Relaxed structures: Ccce AuSn4(010) on Fm-3m Mg2Ge(110)

2 cells of AuSn4(010) on 3 of Mg2Ge(110), with [001] along [001]; the film is strained by +3.0% and −2.7% in the plane and +0.2% along its normal. The learned potential PET-MAD placed the film on the substrate, for up to three pairs of terminations. DFT then relaxed up to 6 Å on each side of the interface, with the rest of the substrate held and the rest of the film rigid, and the same atoms of each slab alone.

The interface (8 Au, 30 Ge, 60 Mg and 32 Sn atoms), relaxed in r2SCAN+rVV10:
130
Lattice="0 6.3425 0 -13.4545 0 0 0 0 46.08" pbc="T T F"
Ge -11.211 3.172 7.016
Ge -6.726 3.172 7.016
Ge -2.241 3.172 7.016
Mg -8.969 1.714 7.108
Mg -4.484 1.714 7.108
Mg 0.001 1.714 7.108
Mg -8.969 4.628 7.111
Mg -4.484 4.628 7.111
Mg 0.001 4.628 7.111
Ge -8.97 0 9.231
Ge -4.485 0 9.231
Ge 0 0 9.231
Mg -11.212 1.612 9.262
Mg -6.727 1.612 9.262
Mg -2.242 1.612 9.262
Mg -11.211 4.731 9.261
Mg -6.726 4.731 9.261
Mg -2.241 4.731 9.261
Mg -8.97 1.586 11.529
Mg -4.485 1.586 11.529
Mg 0 1.586 11.529
Ge -11.212 3.171 11.529
Ge -6.727 3.171 11.529
Ge -2.242 3.171 11.529
Mg -8.97 4.757 11.529
Mg -4.485 4.757 11.529
Mg 0 4.757 11.529
Ge -8.97 0 13.771
Ge -4.485 0 13.771
Ge 0 0 13.771
Mg -11.212 1.586 13.771
Mg -6.727 1.586 13.771
Mg -2.242 1.586 13.771
Mg -11.212 4.757 13.771
Mg -6.727 4.757 13.771
Mg -2.242 4.757 13.771
Mg -8.97 1.586 16.014
Mg -4.485 1.586 16.014
Mg 0 1.586 16.014
Ge -11.212 3.171 16.014
Ge -6.727 3.171 16.014
Ge -2.242 3.171 16.014
Mg -8.97 4.757 16.014
Mg -4.485 4.757 16.014
Mg 0 4.757 16.014
Ge -8.97 0 18.256
Ge -4.485 0 18.256
Ge 0 0 18.256
Mg -11.212 1.586 18.256
Mg -6.727 1.586 18.256
Mg -2.242 1.586 18.256
Mg -11.212 4.757 18.256
Mg -6.727 4.757 18.256
Mg -2.242 4.757 18.256
Mg -8.97 1.586 20.498
Mg -4.485 1.586 20.498
Mg 0 1.586 20.498
Ge -11.212 3.171 20.498
Ge -6.727 3.171 20.498
Ge -2.242 3.171 20.498
Mg -8.97 4.757 20.498
Mg -4.485 4.757 20.498
Mg 0 4.757 20.498
Ge -8.966 0.007 22.716
Mg -11.22 1.579 22.729
Mg -6.718 1.585 22.743
Mg -11.22 4.769 22.716
Ge -0.015 6.338 22.704
Ge -4.485 0.002 22.754
Mg -2.253 1.579 22.753
Mg -2.254 4.75 22.751
Mg -6.719 4.767 22.75
Mg -8.966 1.638 24.927
Mg -0.011 1.571 24.948
Ge -11.224 3.186 24.946
Mg -13.451 4.728 24.918
Mg -9.008 4.749 24.918
Mg -4.508 1.592 25.017
Ge -2.244 3.146 25.05
Ge -6.732 3.171 25.021
Mg -4.475 4.724 24.996
Ge -8.999 0.048 27.041
Mg -11.217 1.54 27.104
Mg -6.809 4.859 27.121
Ge -13.43 6.261 27.074
Mg -11.184 4.732 27.25
Ge -4.483 6.331 27.191
Mg -2.232 1.581 27.342
Mg -2.245 4.794 27.282
Mg -6.748 1.619 27.366
Au -13.338 1.788 28.877
Sn -9.142 0.51 29.736
Sn -10.985 3.07 29.833
Sn -7.954 3.962 29.824
Sn -5.255 5.632 29.753
Sn -4.1 2.905 30.009
Sn -1.111 3.927 29.968
Au -6.598 1.629 30.109
Sn -12.166 5.89 30.156
Sn -2.066 0.508 30.291
Sn -7.348 0.719 32.782
Sn -0.545 0.778 32.826
Sn -11.73 2.806 32.756
Sn -5.025 2.752 32.83
Sn -1.733 3.937 32.836
Sn -8.404 4.021 32.778
Sn -10.663 6.048 32.781
Sn -3.937 5.997 32.764
Au -12.882 4.954 34.315
Au -6.154 4.954 34.315
Au -9.517 1.785 34.355
Au -2.79 1.785 34.355
Sn -11.76 0.753 35.857
Sn -5.033 0.753 35.857
Sn -7.276 2.822 35.862
Sn -0.549 2.822 35.862
Sn -10.656 3.94 35.889
Sn -3.929 3.94 35.889
Sn -8.377 5.979 35.884
Sn -1.65 5.979 35.884
Sn -7.607 0.362 38.689
Sn -0.88 0.362 38.689
Sn -11.436 3.185 38.693
Sn -4.709 3.185 38.693
Sn -11.471 0.342 38.752
Sn -4.744 0.342 38.752
Sn -7.569 3.204 38.76
Sn -0.841 3.204 38.76
Au -9.52 4.945 39.131
Au -2.793 4.945 39.131

The strained slab of Ccce AuSn4(010) alone (8 Au and 32 Sn atoms), relaxed in r2SCAN+rVV10:
40
Lattice="0 6.3425 0 -13.4545 0 0 0 0 23.04" pbc="T T F"
Au -12.866 1.815 6.71
Au -6.139 1.816 6.71
Sn -10.93 0.071 7.109
Sn -4.203 0.072 7.109
Sn -8.074 3.559 7.113
Sn -1.347 3.558 7.113
Sn -8.062 0.068 7.227
Sn -1.335 0.068 7.227
Sn -10.943 3.562 7.23
Sn -4.216 3.562 7.23
Sn -7.272 0.789 10.015
Sn -0.544 0.789 10.015
Sn -11.727 2.851 10.019
Sn -5 2.851 10.019
Sn -8.391 3.946 9.995
Sn -1.664 3.946 9.995
Sn -10.61 6.037 9.993
Sn -3.883 6.037 9.993
Au -9.5 1.82 11.547
Au -2.772 1.82 11.547
Au -12.864 4.989 11.507
Au -6.137 4.989 11.507
Sn -11.742 0.788 13.049
Sn -5.015 0.788 13.049
Sn -7.259 2.858 13.053
Sn -0.531 2.858 13.053
Sn -10.639 3.976 13.081
Sn -3.911 3.976 13.081
Sn -8.359 6.015 13.076
Sn -1.632 6.015 13.076
Sn -11.453 0.377 15.943
Sn -7.589 0.398 15.881
Sn -4.726 0.377 15.943
Sn -0.862 0.398 15.881
Sn -11.418 3.221 15.885
Sn -4.691 3.221 15.885
Sn -7.551 3.24 15.952
Sn -0.824 3.24 15.952
Au -9.502 4.981 16.323
Au -2.775 4.981 16.323
